Relaxed crystal structures

V5Ge3 (I4/mcm), relaxed in r2SCAN:
{"group": "I4/mcm", "cell": {"a": 9.584, "c": 4.824}, "sites": [["V", "4b", 0, 0.5, 0.25], ["V", "16k", 0.0763, 0.228, 0], ["Ge", "4a", 0, 0, 0.25], ["Ge", "8h", 0.165, 0.665, 0]]}

V5Ge3 (I4/mcm), no spin, relaxed in r2SCAN:
{"group": "I4/mcm", "cell": {"a": 9.524, "c": 4.801}, "sites": [["V", "4b", 0, 0.5, 0.25], ["V", "16k", 0.0753, 0.2284, 0], ["Ge", "4a", 0, 0, 0.25], ["Ge", "8h", 0.1659, 0.6659, 0]]}

Y2Ge (P-62m), relaxed in r2SCAN:
{"group": "P-62m", "cell": {"a": 7.931, "c": 4.27}, "sites": [["Y", "3f", 0.4097, 0, 0], ["Y", "3g", 0.7452, 0, 0.5], ["Ge", "1a", 0, 0, 0], ["Ge", "2d", "1/3", "2/3", 0.5]]}

Y2Ge (Pnma), relaxed in r2SCAN:
{"group": "Pnma", "cell": {"a": 7.805, "b": 4.387, "c": 9.104}, "sites": [["Y", "4c", 0.8594, 0.25, 0.062], ["Y", "4c", 0.9681, 0.25, 0.665], ["Ge", "4c", 0.2502, 0.25, 0.132]]}

Y2Ge (P-62m), no spin, relaxed in r2SCAN:
{"group": "P-62m", "cell": {"a": 7.92, "c": 4.269}, "sites": [["Y", "3f", 0.4006, 0, 0], ["Y", "3g", 0.7338, 0, 0.5], ["Ge", "1a", 0, 0, 0], ["Ge", "2d", "1/3", "2/3", 0.5]]}
